Relaxed structures: Pm-3m Sc3InN(110) on P-62m CaP(10-10)

3 cells of Sc3InN(110) on 2 of CaP(10-10), with [1-11] along [1-210]; the film is strained by +4.6% and −1.1% in the plane and −0.6% along its normal. The learned potential PET-MAD placed the film on the substrate, for up to three pairs of terminations. DFT then relaxed up to 6 Å on each side of the interface, with the rest of the substrate held and the rest of the film rigid, and the same atoms of each slab alone.

The interface (48 Ca, 12 In, 12 N, 48 P and 36 Sc atoms), relaxed in r2SCAN+rVV10:
156
Lattice="0 7.626 0 -11.4084 0 0 0 0 51.2" pbc="T T F"
Ca -8.556 5.466 6.631
Ca -2.852 5.466 6.631
P -10.304 7.566 6.665
P -6.817 7.575 6.664
P -4.599 7.566 6.665
P -1.113 7.575 6.664
Ca -5.704 2.434 6.907
Ca 0.001 2.434 6.907
P -7.43 3.786 8.748
P -1.726 3.786 8.748
Ca -8.556 1.046 8.799
Ca -2.852 1.046 8.799
P -9.682 3.79 8.751
P -3.978 3.79 8.751
Ca -5.707 6.144 8.868
Ca -0.003 6.144 8.868
Ca -5.704 2.622 10.861
Ca 0 2.622 10.861
P -10.261 0 11.011
P -6.852 0 11.011
P -4.557 0 11.011
P -1.147 0 11.011
Ca -8.556 5.176 11.171
Ca -2.852 5.176 11.171
Ca -8.556 1.363 13.053
Ca -2.852 1.363 13.053
P -10.261 3.813 13.213
P -6.852 3.813 13.213
P -4.557 3.813 13.213
P -1.147 3.813 13.213
Ca -5.704 6.451 13.38
Ca 0 6.451 13.38
P -9.674 0 15.414
P -7.439 0 15.414
P -3.97 0 15.414
P -1.734 0 15.414
Ca -5.704 2.349 15.414
Ca 0 2.349 15.414
Ca -8.556 4.9 15.414
Ca -2.852 4.9 15.414
Ca -5.704 6.451 17.449
Ca 0 6.451 17.449
P -10.261 3.813 17.616
P -6.852 3.813 17.616
P -4.557 3.813 17.616
P -1.147 3.813 17.616
Ca -8.556 1.363 17.775
Ca -2.852 1.363 17.775
Ca -8.556 5.176 19.658
Ca -2.852 5.176 19.658
P -10.261 0 19.817
P -6.852 0 19.817
P -4.557 0 19.817
P -1.147 0 19.817
Ca -5.704 2.638 19.984
Ca 0 2.638 19.984
Ca -8.556 1.087 22.019
Ca -2.852 1.087 22.019
P -9.674 3.813 22.019
P -7.439 3.813 22.019
P -3.97 3.813 22.019
P -1.734 3.813 22.019
Ca -5.704 6.162 22.019
Ca 0 6.162 22.019
Ca -5.704 2.638 24.053
Ca 0 2.638 24.053
P -10.261 0 24.22
P -6.852 0 24.22
P -4.557 0 24.22
P -1.147 0 24.22
Ca -8.556 5.176 24.38
Ca -2.852 5.176 24.38
Ca -8.573 1.359 26.267
Ca -2.836 1.367 26.26
P -10.26 3.815 26.426
P -6.854 3.803 26.388
P -4.555 3.806 26.384
P -1.149 3.824 26.419
Ca -5.696 6.438 26.586
Ca 0.001 6.457 26.59
Ca -5.702 2.273 28.527
P -9.698 0.013 28.612
Ca -8.52 4.877 28.599
Ca -2.872 4.938 28.571
P -3.943 7.603 28.598
P -1.69 0.042 28.657
Ca -0.03 2.49 28.709
P -7.443 7.567 28.675
P -4.509 3.726 30.606
P -6.896 3.651 30.684
Ca -5.683 6.346 30.732
Ca -11.34 6.41 30.666
P -10.033 3.874 30.8
P -1.432 4.023 30.823
Ca -8.667 1.401 30.869
Ca -2.776 1.435 30.903
Sc -5.484 2.31 32.569
Sc -8.455 4.592 32.584
Sc -3.142 4.723 32.564
Sc -11.396 4.045 33.168
In -9.817 7.09 33.873
Sc -4.218 7.305 33.995
In -2.346 2.146 34.119
N -9.637 3.347 34.103
N -2.54 5.987 34.14
N -6.051 0.965 34.204
Sc -7.986 1.98 34.233
In -5.967 4.699 34.218
Sc -1.235 7.108 35.308
Sc -10.841 2.079 35.496
Sc -6.991 7.144 35.526
Sc -8.93 4.651 35.628
Sc -3.187 4.673 35.645
Sc -5.076 2.151 35.674
N -0.351 0.815 37.108
Sc -2.234 2.053 37.142
In -0.343 4.647 37.134
Sc -9.859 7.211 37.092
In -7.948 2.106 37.22
N -4.137 3.388 37.235
Sc -6.043 4.673 37.214
N -7.956 5.927 37.179
In -4.164 7.2 37.192
Sc -10.797 2.115 38.726
Sc -5.093 2.116 38.726
Sc -8.896 4.658 38.726
Sc -3.191 4.657 38.726
Sc -6.994 7.199 38.726
Sc -1.29 7.2 38.726
N -6.061 0.835 40.271
Sc -7.958 2.118 40.269
In -2.259 2.066 40.281
N -9.863 3.377 40.271
In -6.062 4.608 40.281
Sc -0.352 4.66 40.269
N -2.258 5.919 40.271
In -9.864 7.15 40.281
Sc -4.155 7.202 40.269
Sc -10.868 2.026 41.704
Sc -3.262 4.568 41.704
Sc -7.065 7.11 41.704
Sc -5.201 2 42.03
Sc -9.004 4.542 42.03
Sc -1.399 7.084 42.03
In -8.072 2.005 43.326
In -0.466 4.547 43.326
In -4.269 7.089 43.326
N -0.301 0.894 43.364
Sc -2.309 2.004 43.442
N -4.104 3.436 43.364
Sc -6.112 4.546 43.442
N -7.907 5.978 43.364
Sc -9.915 7.088 43.442
Sc -10.75 2.207 44.623
Sc -3.144 4.748 44.623
Sc -6.947 7.29 44.623

The strained slab of Pm-3m Sc3InN(110) alone (12 In, 12 N and 36 Sc atoms), relaxed in r2SCAN+rVV10:
60
Lattice="0 7.626 0 -11.4084 0 0 0 0 25.6" pbc="T T F"
Sc -5.011 2.155 6.809
Sc -8.814 4.697 6.809
Sc -1.209 7.239 6.809
N -5.907 0.901 8.14
Sc -7.916 2.038 8.104
In -2.25 2.044 8.142
N -9.71 3.443 8.14
In -6.053 4.586 8.141
Sc -0.31 4.58 8.104
N -2.104 5.985 8.14
In -9.856 7.128 8.141
Sc -4.113 7.122 8.104
Sc -10.796 2.027 9.505
Sc -3.191 4.569 9.505
Sc -6.994 7.111 9.505
Sc -5.058 2.06 9.781
Sc -8.861 4.602 9.781
Sc -1.255 7.144 9.781
N -0.265 0.847 11.241
In -7.872 2.084 11.234
Sc -2.164 2.124 11.245
N -4.067 3.389 11.241
In -0.266 4.626 11.234
Sc -5.967 4.666 11.245
N -7.87 5.931 11.241
Sc -9.77 7.208 11.245
In -4.069 7.168 11.234
Sc -10.707 2.127 12.802
Sc -5.003 2.128 12.802
Sc -8.806 4.67 12.802
Sc -3.101 4.669 12.802
Sc -6.904 7.211 12.802
Sc -1.2 7.212 12.802
N -5.971 0.847 14.347
Sc -7.868 2.13 14.345
N -9.773 3.389 14.347
Sc -0.263 4.672 14.345
N -2.168 5.931 14.347
Sc -4.065 7.214 14.345
In -2.169 2.078 14.357
In -5.972 4.62 14.357
In -9.775 7.162 14.357
Sc -10.778 2.038 15.78
Sc -3.172 4.58 15.78
Sc -6.975 7.122 15.78
Sc -5.111 2.012 16.106
Sc -8.914 4.554 16.106
Sc -1.309 7.096 16.106
N -0.212 0.906 17.44
In -7.982 2.017 17.402
N -4.014 3.449 17.44
In -0.376 4.559 17.402
N -7.817 5.99 17.44
In -4.179 7.101 17.402
Sc -2.22 2.016 17.518
Sc -6.022 4.558 17.518
Sc -9.825 7.1 17.518
Sc -10.66 2.219 18.699
Sc -3.054 4.761 18.699
Sc -6.857 7.303 18.699
